Relaxed point defects in Bi2MgO4 (C2/m)

Each is one defect in a periodic cell, named by the atoms that it adds and removes. Nearby atoms may have rearranged, and its site needn't be the most stable one. Unless it was free, the lattice is the bulk crystal's, which may come from another functional.

Ta in place of one Bi atom (Bi15Mg8O32Ta), loosely relaxed in HSE06:
56
Lattice="-4.5995 6.73 -4.8739 -4.5995 -6.73 -4.8739 -8.3747 0 4.7161" pbc="T T T"
Mg -6.92 -1.759 -7.272
Mg -13.235 0.032 -7.3
O -11.043 0.151 -7.283
O -8.88 1.784 -7.264
O -9.068 -1.714 -7.001
Ta -9.203 0.142 -6.298
O -7.306 -0.015 -6.146
O -7.124 -3.446 -5.868
O -7.162 3.445 -5.853
Bi -9.316 3.446 -5.828
Bi -9.197 -3.302 -5.515
O -9.568 0.722 -4.61
O -15.016 0.009 -4.059
Bi -5.587 1.95 -4.076
Bi -6.373 4.837 -4.125
Bi -6.365 -4.985 -4.049
Bi -12.857 -0.014 -4.018
O -8.573 -1.895 -3.894
O -8.546 5.116 -3.916
O -8.468 -5.074 -3.839
Bi -6.395 -1.46 -3.809
O -6.901 3.176 -2.85
O -13.258 -1.72 -2.67
Mg -8.937 -0.117 -2.693
O -13.197 1.681 -2.662
O -6.619 -3.348 -2.6
Mg -15.207 1.742 -2.577
O -10.81 -3.379 -2.377
Mg -8.713 -3.366 -2.38
Mg -2.294 1.664 -2.43
O -10.792 3.426 -2.41
Mg -8.771 3.541 -2.382
O -4.361 -1.626 -2.275
O -6.964 -0.249 -2.265
O -10.926 -0.114 -2.303
O -4.335 1.666 -2.305
O -9.017 1.685 -1.278
Bi -11.116 1.708 -1.052
O -8.942 5.085 -1.065
Bi -11.096 -5.083 -1.015
O -8.949 -5.006 -1.037
O -9.084 -1.754 -0.988
O -2.528 0.035 -1.025
Bi -11.119 5.092 -1.025
Bi -11.224 -1.746 -0.942
Bi -4.676 0.034 -0.838
Bi -8.337 -0.008 0.656
Bi -8.3 -3.344 0.821
O -10.471 0.013 0.823
O -10.429 3.36 0.867
Bi -8.283 3.354 0.864
O -10.43 -3.373 0.952
O -8.619 -1.613 2.137
O -8.632 1.653 2.142
Mg -10.665 -1.607 2.273
O -6.113 0.03 2.483

In in place of one Mg atom (Bi16InMg7O32, charge +1), loosely relaxed in r2SCAN:
56
Lattice="-4.5995 6.73 -4.8739 -4.5995 -6.73 -4.8739 -8.3747 0 4.7161" pbc="T T T"
O -11.338 -0.002 -7.509
O -8.935 -1.682 -7.24
O -8.933 1.689 -7.241
O -7.126 -3.34 -5.888
Bi -9.295 0.004 -5.905
O -7.122 0.004 -5.894
O -7.125 3.352 -5.888
Bi -9.295 -3.363 -5.847
Bi -9.294 3.372 -5.848
Bi -6.384 -1.728 -4.087
Bi -12.9 -0.004 -4.092
Bi -6.381 1.719 -4.086
Bi -6.424 -5.06 -4.043
O -15.051 -0.004 -4.007
Bi -6.42 5.052 -4.045
O -8.584 -5.063 -3.945
O -8.554 -1.697 -3.933
O -8.553 1.691 -3.936
O -8.581 5.053 -3.943
O -6.742 -3.367 -2.653
O -13.241 -1.694 -2.694
O -6.672 -0.003 -2.681
O -13.24 1.691 -2.695
O -6.74 3.362 -2.653
Mg -15.273 -1.684 -2.603
Mg -15.272 1.685 -2.604
Mg -8.787 -6.73 -2.514
Mg -8.788 -3.418 -2.515
In -8.787 0 -2.515
Mg -8.786 3.418 -2.516
O -10.835 -3.362 -2.374
Mg -2.301 -1.685 -2.425
Mg -2.302 1.684 -2.427
O -10.832 3.368 -2.377
O -4.334 -1.689 -2.336
O -10.903 0.004 -2.348
O -4.335 1.694 -2.334
O -8.993 -5.051 -1.088
O -9.019 -1.689 -1.093
O -9.022 1.696 -1.096
O -8.992 5.063 -1.086
Bi -11.153 -5.054 -0.985
O -2.521 0.005 -1.02
Bi -11.153 5.06 -0.985
Bi -11.189 -1.717 -0.942
Bi -4.671 0.002 -0.937
Bi -11.193 1.729 -0.943
Bi -8.28 -3.371 0.815
Bi -8.278 3.363 0.819
O -10.45 -3.349 0.857
O -10.453 -0.007 0.865
Bi -8.28 -0.003 0.871
O -10.448 3.34 0.86
O -8.639 -1.688 2.21
O -8.641 1.682 2.21
O -6.236 0.002 2.479

In in place of one Mg atom (Bi16InMg7O32, charge -1), loosely relaxed in r2SCAN:
56
Lattice="-4.5995 6.73 -4.8739 -4.5995 -6.73 -4.8739 -8.3747 0 4.7161" pbc="T T T"
O -11.355 -0.051 -7.498
O -8.942 1.683 -7.255
Mg -6.907 1.666 -7.313
O -8.922 -1.693 -7.215
O -7.103 0.034 -5.965
O -7.118 3.383 -5.952
Bi -9.257 -0.011 -5.852
O -7.091 -3.315 -5.83
Bi -9.251 3.358 -5.83
Bi -9.256 -3.337 -5.741
Bi -6.094 -1.855 -4.116
Bi -12.863 0.034 -4.114
Bi -6.359 -5.08 -4.045
O -8.714 -1.758 -3.979
O -15.049 -0.034 -4.035
Bi -6.355 1.631 -3.959
O -8.534 1.678 -3.955
Bi -6.417 5.017 -4.031
O -8.564 -5.047 -3.947
O -8.578 4.991 -3.944
O -6.715 -3.401 -2.689
O -13.209 -1.663 -2.697
O -13.278 1.686 -2.734
Mg -15.264 -1.649 -2.607
O -10.88 0.164 -2.588
O -6.745 3.348 -2.635
Mg -8.784 -3.364 -2.526
In -8.79 -0.128 -2.522
Mg -8.786 3.363 -2.522
O -10.855 -3.402 -2.363
O -4.358 -1.663 -2.361
Mg -2.305 -1.645 -2.437
O -6.707 0.176 -2.417
O -10.829 3.352 -2.412
O -4.298 1.683 -2.307
O -9.004 -5.044 -1.111
O -8.868 -1.751 -1.064
Bi -11.223 1.643 -1.071
O -9.045 1.69 -1.086
O -8.993 5.004 -1.107
Bi -11.206 -5.081 -1.008
O -2.515 -0.027 -1.005
Bi -11.149 5.023 -1.018
Bi -11.452 -1.861 -0.922
Bi -4.714 0.031 -0.926
Bi -8.317 -3.34 0.698
O -10.485 -3.321 0.784
Bi -8.312 -0.006 0.798
Bi -8.317 3.362 0.781
O -10.477 0.027 0.907
O -10.453 3.375 0.906
O -8.647 -1.696 2.162
O -8.635 1.683 2.213
Mg -4.184 0 2.346
Mg -10.669 1.661 2.27
O -6.213 -0.046 2.438

In in place of one Mg atom (Bi16InMg7O32, charge +1), relaxed in HSE06:
56
Lattice="-4.5995 6.73 -4.8739 -4.5995 -6.73 -4.8739 -8.3747 0 4.7161" pbc="T T T"
O -11.338 -0.002 -7.524
O -8.936 -1.683 -7.229
O -8.935 1.689 -7.229
Bi -9.288 -3.365 -5.857
O -7.138 -3.335 -5.885
Bi -9.286 0.004 -5.91
O -7.135 0.005 -5.894
O -7.137 3.349 -5.884
Bi -9.286 3.374 -5.856
Bi -6.404 -1.722 -4.081
Bi -12.91 -0.004 -4.087
Bi -6.401 1.712 -4.082
Bi -6.437 -5.059 -4.04
O -15.043 -0.004 -4.013
Bi -6.436 5.05 -4.041
O -8.576 -5.062 -3.95
O -8.552 -1.696 -3.936
O -8.55 1.686 -3.938
O -8.576 5.051 -3.949
O -6.743 -3.367 -2.67
O -13.24 -1.692 -2.708
O -6.676 -0.002 -2.69
O -13.239 1.689 -2.707
O -6.742 3.361 -2.67
Mg -15.273 -1.682 -2.605
Mg -15.273 1.683 -2.605
Mg -8.786 -6.73 -2.514
Mg -8.788 -3.418 -2.515
In -8.788 0 -2.515
Mg -8.786 3.417 -2.515
O -10.832 -3.36 -2.36
Mg -2.301 -1.684 -2.425
Mg -2.301 1.683 -2.425
O -10.83 3.367 -2.36
O -4.335 -1.688 -2.322
O -10.899 0.002 -2.339
O -4.335 1.693 -2.322
O -8.998 -5.05 -1.081
O -9.024 -1.685 -1.09
O -9.023 1.694 -1.093
O -8.998 5.063 -1.08
Bi -11.137 -5.049 -0.99
O -2.532 0.005 -1.017
Bi -11.137 5.06 -0.991
Bi -11.172 -1.711 -0.946
Bi -4.665 0.004 -0.941
Bi -11.171 1.722 -0.949
Bi -8.287 -3.374 0.826
Bi -8.286 3.365 0.828
O -10.437 -3.347 0.854
O -10.44 -0.007 0.865
Bi -8.289 -0.005 0.879
O -10.436 3.336 0.855
O -8.638 -1.689 2.199
O -8.639 1.683 2.199
O -6.235 0.003 2.494

In in place of one Mg atom (Bi16InMg7O32, charge -1), loosely relaxed in HSE06:
56
Lattice="-4.5995 6.73 -4.8739 -4.5995 -6.73 -4.8739 -8.3747 0 4.7161" pbc="T T T"
O -11.361 -0.058 -7.519
Mg -6.904 1.674 -7.298
O -8.932 -1.699 -7.196
O -8.937 1.701 -7.246
O -7.108 0.038 -5.988
O -7.113 3.414 -5.967
O -7.087 -3.286 -5.808
Bi -9.224 -0.001 -5.845
Bi -9.227 3.369 -5.839
Bi -9.238 -3.313 -5.73
Bi -6.002 -1.905 -4.145
O -15.043 -0.034 -4.06
Bi -12.874 0.029 -4.105
Bi -6.386 -5.114 -4.037
O -8.807 -1.752 -3.988
O -8.521 1.665 -3.974
Bi -6.432 4.99 -4.022
O -8.56 -5.061 -3.946
Bi -6.356 1.587 -3.888
O -8.568 4.969 -3.943
O -13.28 1.692 -2.763
O -6.704 -3.396 -2.736
O -13.204 -1.655 -2.696
Mg -15.272 -1.633 -2.611
O -10.877 0.189 -2.607
O -6.747 3.336 -2.643
Mg -8.785 -3.347 -2.536
In -8.79 -0.148 -2.535
Mg -8.785 3.341 -2.525
Mg -8.78 6.71 -2.525
O -4.362 -1.649 -2.356
Mg -2.297 -1.627 -2.427
O -10.827 3.343 -2.409
O -10.87 -3.407 -2.326
O -6.734 0.247 -2.313
O -4.293 1.683 -2.287
O -9.008 -5.046 -1.111
O -8.844 -1.742 -1.059
Bi -11.224 1.635 -1.111
O -9.07 1.691 -1.062
O -8.999 4.987 -1.104
Bi -11.179 -5.116 -1.016
O -2.516 -0.025 -0.992
Bi -11.133 5.004 -1.028
Bi -11.462 -1.882 -0.916
Bi -4.696 0.041 -0.925
Bi -8.334 -3.327 0.684
O -10.488 -3.298 0.754
Bi -8.346 -0.002 0.779
Bi -8.34 3.36 0.79
O -10.474 0.023 0.913
O -10.457 3.404 0.918
O -8.641 -1.7 2.133
O -8.64 1.691 2.192
Mg -10.671 1.667 2.257
O -6.203 -0.051 2.464

In in place of one Mg atom (Bi16InMg7O32, atomic moments summing to 0.5 μB), loosely relaxed in HSE06:
56
Lattice="-4.5995 6.73 -4.8739 -4.5995 -6.73 -4.8739 -8.3747 0 4.7161" pbc="T T T"
O -11.342 -0.026 -7.52
O -8.926 -1.684 -7.241
O -8.938 1.67 -7.242
O -7.128 -3.34 -5.873
Bi -9.281 -0.013 -5.912
O -7.125 0.007 -5.909
O -7.135 3.339 -5.902
Bi -9.29 3.365 -5.869
Bi -9.292 -3.376 -5.848
Bi -6.411 -5.064 -4.058
Bi -6.372 -1.742 -4.08
Bi -12.908 -0.004 -4.093
Bi -6.409 1.696 -4.069
O -8.583 -5.068 -3.975
O -15.046 -0.023 -4.02
O -8.581 5.036 -3.962
Bi -6.438 5.051 -4.047
O -8.565 -1.709 -3.941
O -8.556 1.674 -3.935
O -6.744 -3.384 -2.674
O -13.234 -1.692 -2.712
O -6.673 0.015 -2.663
O -13.247 1.673 -2.71
O -6.742 3.359 -2.672
Mg -15.266 -1.692 -2.608
Mg -15.276 1.67 -2.612
Mg -8.786 -3.42 -2.525
In -8.776 -0.022 -2.515
Mg -8.785 3.404 -2.523
O -10.828 -3.377 -2.376
Mg -2.307 -1.688 -2.436
O -10.884 0.014 -2.367
Mg -2.297 1.665 -2.434
O -10.829 3.359 -2.376
O -4.339 -1.703 -2.34
O -4.325 1.689 -2.33
O -8.994 -5.06 -1.095
O -9.004 -1.699 -1.083
O -9.014 1.687 -1.098
O -8.995 5.056 -1.099
Bi -11.161 -5.05 -1.002
O -2.515 -0.01 -1.02
Bi -11.166 1.702 -0.964
Bi -11.133 5.053 -1.009
Bi -11.2 -1.73 -0.949
Bi -4.677 0.002 -0.946
O -10.445 -3.358 0.828
Bi -8.282 -3.379 0.804
Bi -8.28 3.35 0.827
O -10.457 -0.008 0.852
Bi -8.274 -0.018 0.864
O -10.439 3.325 0.857
O -8.647 -1.704 2.187
O -8.636 1.682 2.203
Mg -4.19 0 2.346
O -6.24 -0.024 2.459

Si in place of one Bi atom (Bi15Mg8O32Si, charge -1), loosely relaxed in r2SCAN:
56
Lattice="-4.5995 6.73 -4.8739 -4.5995 -6.73 -4.8739 -8.3747 0 4.7161" pbc="T T T"
O -11.451 -0.008 -7.594
O -8.878 -1.405 -7.139
O -8.886 1.408 -7.138
Si -8.872 0.001 -6.134
O -7.119 -3.337 -5.94
O -7.149 0.006 -5.889
O -7.121 3.345 -5.942
Bi -9.238 -3.158 -5.678
Bi -9.239 3.167 -5.672
Bi -12.848 -0.004 -4.133
Bi -6.431 -5.085 -4.025
O -8.594 -5.017 -3.983
O -15.021 -0.005 -4.049
O -8.597 5 -3.989
Bi -6.435 5.071 -4.03
Bi -6.345 -1.749 -3.89
Bi -6.347 1.736 -3.895
O -8.503 -1.944 -3.832
O -8.503 1.936 -3.835
Mg -8.95 -0.006 -3.332
O -13.194 -1.642 -2.684
O -6.912 -0.003 -2.718
O -13.199 1.636 -2.684
O -6.681 -3.478 -2.56
Mg -15.216 -1.654 -2.575
Mg -15.221 1.651 -2.575
O -6.679 3.468 -2.563
O -10.811 -3.398 -2.395
Mg -8.749 -3.437 -2.444
Mg -2.376 -1.718 -2.44
O -10.71 0.002 -2.391
Mg -2.373 1.722 -2.438
O -10.812 3.399 -2.398
Mg -8.748 3.432 -2.445
O -4.426 -1.694 -2.288
O -4.421 1.698 -2.288
O -9.005 -5.089 -1.108
O -9.004 5.092 -1.11
Bi -11.164 -5.065 -0.995
O -8.994 -1.872 -0.951
Bi -11.128 -1.692 -1.037
O -2.558 0.002 -1.036
Bi -11.131 1.694 -1.038
O -8.997 1.877 -0.951
Bi -11.161 5.066 -0.994
Bi -4.7 0.006 -0.908
Bi -8.367 -0.005 0.696
Bi -8.321 -3.357 0.789
O -10.517 -0.006 0.822
Bi -8.317 3.349 0.787
O -10.497 -3.466 0.878
O -10.492 3.456 0.883
O -8.708 -1.678 2.138
O -8.706 1.672 2.138
O -6.254 -0.001 2.447
Mg -4.235 0.001 2.354

Si in place of one Bi atom (Bi15Mg8O32Si, charge +1), loosely relaxed in r2SCAN:
56
Lattice="-4.5995 6.73 -4.8739 -4.5995 -6.73 -4.8739 -8.3747 0 4.7161" pbc="T T T"
O -11.465 -0.027 -7.591
Mg -13.428 0.035 -7.322
O -8.785 1.467 -7.115
O -8.88 -1.226 -6.733
Si -8.541 0.219 -6.013
O -7.135 -3.301 -5.929
O -6.89 0.118 -5.879
O -7.15 3.387 -5.878
Bi -9.323 3.207 -5.782
Bi -9.2 -3.118 -5.503
O -9.169 0.784 -4.629
Bi -12.816 0.014 -4.12
Bi -6.542 5.008 -4.109
Bi -6.401 -5.139 -4.003
O -8.572 -4.963 -3.994
O -14.996 0.024 -3.998
O -8.671 5.037 -3.963
Bi -6.31 -1.755 -3.899
O -8.476 -1.926 -3.795
Bi -5.964 1.66 -3.823
Mg -8.917 -0.088 -2.792
O -6.921 3.237 -2.775
O -13.2 -1.691 -2.699
O -6.837 0.055 -2.738
O -13.122 1.728 -2.733
Mg -15.217 -1.631 -2.562
Mg -15.12 1.791 -2.581
O -6.619 -3.484 -2.532
Mg -2.381 -1.677 -2.459
Mg -2.38 1.752 -2.453
O -10.814 -3.379 -2.404
Mg -8.731 -3.415 -2.385
O -10.909 -0.059 -2.395
O -10.866 3.474 -2.417
Mg -8.847 3.555 -2.372
O -4.409 1.679 -2.284
O -4.461 -1.708 -2.243
O -9.045 1.707 -1.331
O -8.986 -5.04 -1.082
O -9.027 -1.675 -1.064
Bi -11.165 1.701 -1.099
O -9.022 5.116 -1.078
Bi -11.148 -5.032 -0.969
Bi -11.191 -1.701 -1.015
O -2.582 -0.035 -0.975
Bi -11.191 5.113 -0.97
Bi -4.718 -0.001 -0.81
Bi -8.397 0.028 0.745
Bi -8.26 -3.283 0.803
Bi -8.316 3.365 0.848
O -10.439 -3.371 0.9
O -10.547 0.041 0.852
O -10.502 3.426 0.858
O -8.701 -1.62 2.169
O -8.725 1.703 2.19
O -6.249 0.043 2.483

Si in place of one Bi atom (Bi15Mg8O32Si, atomic moments summing to 0.7 μB), loosely relaxed in r2SCAN:
56
Lattice="-4.5995 6.73 -4.8739 -4.5995 -6.73 -4.8739 -8.3747 0 4.7161" pbc="T T T"
O -11.467 0.033 -7.563
O -8.757 1.463 -7.12
O -8.899 -1.241 -6.789
O -7.17 -3.324 -5.962
Si -8.558 0.19 -6.045
O -6.908 0.073 -5.906
O -7.101 3.373 -5.872
Bi -9.262 3.202 -5.775
Bi -9.252 -3.14 -5.553
O -9.218 0.689 -4.672
Bi -12.812 -0.001 -4.147
Bi -6.439 -5.105 -4.035
O -8.6 -4.96 -3.968
O -14.988 0.033 -4.008
O -8.619 5.029 -3.954
Bi -6.464 5.068 -4.009
Bi -6.273 -1.77 -3.864
O -8.471 -1.953 -3.814
Bi -6.163 1.714 -3.829
Mg -8.897 -0.132 -2.807
O -13.092 1.722 -2.754
O -13.205 -1.689 -2.709
Mg -15.22 -1.646 -2.56
O -6.803 -0.111 -2.627
Mg -15.09 1.773 -2.57
O -6.772 3.504 -2.564
Mg -8.841 -6.676 -2.483
O -6.631 -3.493 -2.503
Mg -2.439 1.744 -2.471
O -10.834 -3.39 -2.389
Mg -8.748 -3.421 -2.405
Mg -2.35 -1.676 -2.422
O -10.892 -0.086 -2.396
O -10.814 3.502 -2.434
O -4.483 1.676 -2.26
Mg -8.772 3.596 -2.346
O -4.405 -1.742 -2.237
O -9.008 1.72 -1.336
O -8.998 -5.035 -1.075
O -9.05 -1.7 -1.055
Bi -11.174 1.714 -1.12
O -9.032 5.156 -1.068
Bi -11.224 -1.697 -1.007
O -2.601 0.016 -1.003
Bi -11.206 5.107 -0.989
Bi -11.159 -5.036 -0.945
Bi -4.76 0.001 -0.866
Bi -8.4 0.041 0.72
Bi -8.256 -3.287 0.774
O -10.55 0.026 0.831
O -10.504 3.437 0.838
Bi -8.319 3.355 0.849
O -10.425 -3.385 0.907
O -8.684 -1.621 2.145
O -8.761 1.699 2.168
O -6.257 0.059 2.483

Si in place of one Bi atom (Bi15Mg8O32Si, charge +1), relaxed in HSE06:
56
Lattice="-4.5995 6.73 -4.8739 -4.5995 -6.73 -4.8739 -8.3747 0 4.7161" pbc="T T T"
O -11.473 -0.03 -7.61
Mg -13.431 0.03 -7.318
O -8.779 1.477 -7.106
O -8.88 -1.22 -6.715
Si -8.533 0.227 -6.01
O -7.144 -3.296 -5.934
O -6.887 0.122 -5.884
O -7.16 3.404 -5.884
Bi -9.308 3.21 -5.8
Bi -9.183 -3.101 -5.5
O -9.16 0.778 -4.633
Bi -12.833 0.011 -4.114
Bi -6.561 5.001 -4.114
Bi -6.423 -5.144 -3.999
O -8.57 -4.955 -3.999
O -14.99 0.021 -4.003
O -8.671 5.03 -3.969
Bi -6.3 -1.761 -3.883
O -8.466 -1.931 -3.791
Bi -5.962 1.662 -3.806
Mg -8.919 -0.08 -2.793
O -6.921 3.235 -2.789
O -13.199 -1.692 -2.709
O -6.835 0.046 -2.75
O -13.114 1.726 -2.746
Mg -15.216 -1.622 -2.556
Mg -15.112 1.79 -2.574
O -6.619 -3.481 -2.542
Mg -2.383 -1.678 -2.461
Mg -2.382 1.76 -2.461
O -10.814 -3.38 -2.386
Mg -8.732 -3.42 -2.377
O -10.909 -0.061 -2.389
O -10.869 3.476 -2.406
Mg -8.845 3.552 -2.368
O -4.411 1.648 -2.29
O -4.47 -1.706 -2.233
O -9.057 1.711 -1.339
O -8.994 -5.041 -1.077
O -9.035 -1.677 -1.058
Bi -11.159 1.703 -1.113
O -9.031 5.114 -1.075
Bi -11.139 -5.034 -0.968
Bi -11.182 -1.699 -1.022
O -2.591 -0.043 -0.966
Bi -11.182 5.111 -0.973
Bi -4.707 0.002 -0.81
Bi -8.268 -3.283 0.807
O -10.537 0.04 0.849
Bi -8.407 0.03 0.758
O -10.427 -3.375 0.899
O -10.493 3.429 0.854
Bi -8.33 3.365 0.856
O -8.699 -1.619 2.155
O -8.726 1.705 2.18
O -6.25 0.043 2.5

Si in place of one Bi atom (Bi15Mg8O32Si, atomic moments summing to 0.7 μB), loosely relaxed in HSE06:
56
Lattice="-4.5995 6.73 -4.8739 -4.5995 -6.73 -4.8739 -8.3747 0 4.7161" pbc="T T T"
O -11.473 0.035 -7.594
O -8.755 1.473 -7.113
O -8.893 -1.239 -6.793
O -7.175 -3.326 -5.974
Si -8.567 0.194 -6.041
O -6.92 0.08 -5.897
O -7.111 3.366 -5.872
Bi -9.247 3.203 -5.778
Bi -9.231 -3.125 -5.556
O -9.236 0.688 -4.666
Bi -12.827 -0.001 -4.14
Bi -6.462 -5.097 -4.043
O -8.598 -4.959 -3.973
O -14.978 0.036 -4.006
O -8.611 5.017 -3.955
Bi -6.482 5.065 -4.009
O -8.461 -1.958 -3.811
Bi -6.292 -1.765 -3.849
Bi -6.176 1.719 -3.82
Mg -8.897 -0.133 -2.814
O -13.084 1.722 -2.765
O -13.2 -1.693 -2.716
Mg -15.215 -1.642 -2.553
O -6.799 -0.1 -2.64
Mg -15.083 1.768 -2.56
O -6.759 3.504 -2.575
Mg -8.846 -6.678 -2.489
O -6.63 -3.49 -2.52
Mg -2.444 1.744 -2.476
O -10.839 -3.391 -2.369
Mg -8.751 -3.423 -2.405
Mg -2.348 -1.681 -2.415
O -10.888 -0.083 -2.381
O -10.819 3.501 -2.416
O -4.496 1.668 -2.262
Mg -8.767 3.594 -2.343
O -4.409 -1.751 -2.231
O -9.024 1.722 -1.338
O -9.004 -5.036 -1.07
Bi -11.158 1.715 -1.129
O -9.037 5.158 -1.068
Bi -11.202 -1.695 -1.005
O -9.053 -1.704 -1.046
O -2.609 0.022 -1.011
Bi -11.187 5.106 -0.99
Bi -11.142 -5.037 -0.941
Bi -4.739 -0.002 -0.876
Bi -8.413 0.036 0.73
Bi -8.266 -3.288 0.776
O -10.538 0.023 0.828
O -10.489 3.44 0.834
O -10.411 -3.394 0.907
Bi -8.333 3.354 0.856
O -8.68 -1.62 2.133
O -8.76 1.698 2.158
O -6.261 0.06 2.5

Si in place of one Bi atom (Bi15Mg8O32Si, charge -1), loosely relaxed in HSE06:
56
Lattice="-4.5995 6.73 -4.8739 -4.5995 -6.73 -4.8739 -8.3747 0 4.7161" pbc="T T T"
O -11.457 -0.006 -7.598
O -8.875 -1.407 -7.116
O -8.881 1.41 -7.114
Si -8.85 0.002 -6.126
O -7.128 -3.336 -5.938
O -7.135 0.006 -5.891
O -7.13 3.346 -5.939
Bi -9.225 -3.157 -5.677
Bi -9.228 3.169 -5.671
O -15.014 -0.006 -4.055
Bi -12.863 -0.005 -4.121
Bi -6.438 -5.084 -4.014
O -8.583 -5.016 -3.985
O -8.582 4.999 -3.989
Bi -6.438 5.072 -4.019
Bi -6.341 -1.748 -3.883
Bi -6.341 1.736 -3.887
O -8.494 -1.957 -3.838
O -8.493 1.951 -3.842
Mg -8.968 -0.003 -3.386
O -13.195 -1.638 -2.696
O -6.924 -0.004 -2.744
O -13.198 1.63 -2.695
O -6.684 -3.475 -2.571
Mg -15.214 -1.654 -2.573
Mg -15.217 1.651 -2.573
O -6.681 3.467 -2.574
O -10.813 -3.401 -2.382
Mg -8.751 -3.442 -2.441
Mg -2.377 -1.72 -2.441
O -10.691 0.001 -2.377
Mg -2.375 1.723 -2.438
O -10.812 3.401 -2.384
Mg -8.749 3.437 -2.442
O -4.426 -1.684 -2.288
O -4.422 1.686 -2.288
O -9.019 -5.09 -1.105
O -9.018 5.094 -1.108
Bi -11.158 -5.062 -0.997
Bi -11.125 -1.691 -1.049
O -2.57 0.003 -1.031
Bi -11.125 1.696 -1.05
Bi -11.157 5.064 -0.997
O -9.008 -1.887 -0.935
Bi -4.696 0.005 -0.927
O -9.009 1.89 -0.938
Bi -8.375 -0.007 0.708
Bi -8.333 -3.361 0.792
O -10.504 -0.007 0.812
Bi -8.332 3.347 0.792
O -10.488 -3.472 0.879
O -10.485 3.459 0.882
O -8.709 -1.678 2.124
O -8.708 1.669 2.124
Mg -4.24 0.001 2.355
O -6.256 -0.001 2.462

Ti in place of one Mg atom (Bi16Mg7O32Ti, charge +2), loosely relaxed in r2SCAN:
56
Lattice="-4.5995 6.73 -4.8739 -4.5995 -6.73 -4.8739 -8.3747 0 4.7161" pbc="T T T"
O -11.339 -0.002 -7.545
O -8.955 -1.691 -7.279
Mg -6.909 -1.653 -7.295
O -8.954 1.695 -7.277
Mg -6.909 1.654 -7.293
Bi -9.328 -3.363 -5.9
Bi -9.342 0.003 -5.92
O -7.16 0.002 -5.91
Bi -9.328 3.37 -5.901
O -7.148 -3.254 -5.842
O -7.148 3.257 -5.844
Bi -6.424 -5.053 -4.07
Bi -6.446 -1.688 -4.068
Bi -12.917 -0.002 -4.145
Bi -6.445 1.684 -4.07
Bi -6.422 5.05 -4.069
O -8.59 -5.067 -3.953
O -15.06 -0.005 -4.008
O -8.589 5.062 -3.955
O -8.615 -1.521 -3.858
O -8.614 1.511 -3.864
O -6.771 -3.352 -2.676
O -13.244 -1.698 -2.703
O -13.246 1.693 -2.704
O -6.772 3.35 -2.678
Mg -8.787 -6.728 -2.515
Mg -8.788 -3.448 -2.517
O -10.745 0 -2.48
Ti -8.786 0.002 -2.515
O -6.828 -0.001 -2.55
Mg -8.786 3.456 -2.513
O -10.804 -3.348 -2.353
O -10.801 3.352 -2.354
O -4.326 -1.693 -2.326
O -4.33 1.698 -2.327
O -8.961 -1.513 -1.168
O -8.959 1.517 -1.172
O -8.984 -5.059 -1.073
O -8.985 5.069 -1.077
Bi -11.15 -5.047 -0.959
Bi -11.129 -1.683 -0.956
O -2.513 0.006 -1.021
Bi -11.128 1.689 -0.962
Bi -11.152 5.052 -0.959
Bi -4.657 0.001 -0.887
O -10.428 -3.259 0.816
O -10.427 3.255 0.814
Bi -8.25 -3.368 0.868
O -10.415 -0.003 0.881
Bi -8.234 -0.005 0.891
Bi -8.247 3.361 0.87
O -8.618 -1.696 2.248
O -8.62 1.691 2.249
Mg -10.664 -1.654 2.264
Mg -10.666 1.65 2.263
O -6.235 0.003 2.516

Ti in place of one Mg atom (Bi16Mg7O32Ti), loosely relaxed in r2SCAN:
56
Lattice="-4.5995 6.73 -4.8739 -4.5995 -6.73 -4.8739 -8.3747 0 4.7161" pbc="T T T"
O -11.375 -0.019 -7.487
Mg -6.916 1.622 -7.316
O -8.946 -1.725 -7.241
O -8.95 1.643 -7.216
O -7.098 -3.407 -5.938
O -7.114 -0.056 -5.913
Bi -9.312 3.322 -5.85
Bi -9.244 -3.414 -5.827
Bi -9.285 -0.068 -5.824
O -7.139 3.242 -5.826
Bi -12.92 -0.032 -4.22
O -8.542 -1.801 -4.06
Bi -6.403 -1.721 -4.093
Bi -6.348 1.705 -4.058
O -8.58 -5.071 -3.957
Bi -6.413 -5.091 -4.013
O -15.061 0.016 -4.007
Bi -6.415 5.027 -4.026
O -8.59 1.547 -3.899
O -8.61 5.017 -3.934
O -10.592 -0.153 -2.838
O -13.234 -1.667 -2.744
O -13.233 1.673 -2.713
O -6.784 3.326 -2.673
O -6.738 -3.381 -2.648
Mg -8.79 -3.323 -2.551
Mg -15.278 -1.697 -2.629
O -6.823 -0.119 -2.644
Ti -8.778 0.206 -2.454
Mg -8.809 3.403 -2.464
O -10.822 -3.282 -2.382
O -4.336 1.601 -2.368
O -4.304 -1.738 -2.295
O -10.818 3.321 -2.289
O -8.932 -1.48 -1.188
O -8.771 1.491 -1.185
O -8.99 -4.983 -1.082
Bi -11.128 -1.358 -1.104
O -8.989 5.086 -1.083
Bi -11.165 -4.932 -1.008
O -2.514 -0.028 -0.975
Bi -11.217 5.066 -0.982
Bi -4.656 -0.046 -0.916
Bi -11.854 2.003 -0.844
Bi -8.299 -3.376 0.793
O -10.418 3.291 0.827
Bi -8.257 3.353 0.849
O -10.43 -3.336 0.889
Bi -8.249 -0.019 0.876
O -10.382 -0.097 0.994
Mg -10.656 1.617 2.25
O -8.614 1.695 2.235
Mg -10.638 -1.716 2.272
O -8.569 -1.739 2.253
Mg -4.218 0.005 2.336
O -6.237 0.074 2.499
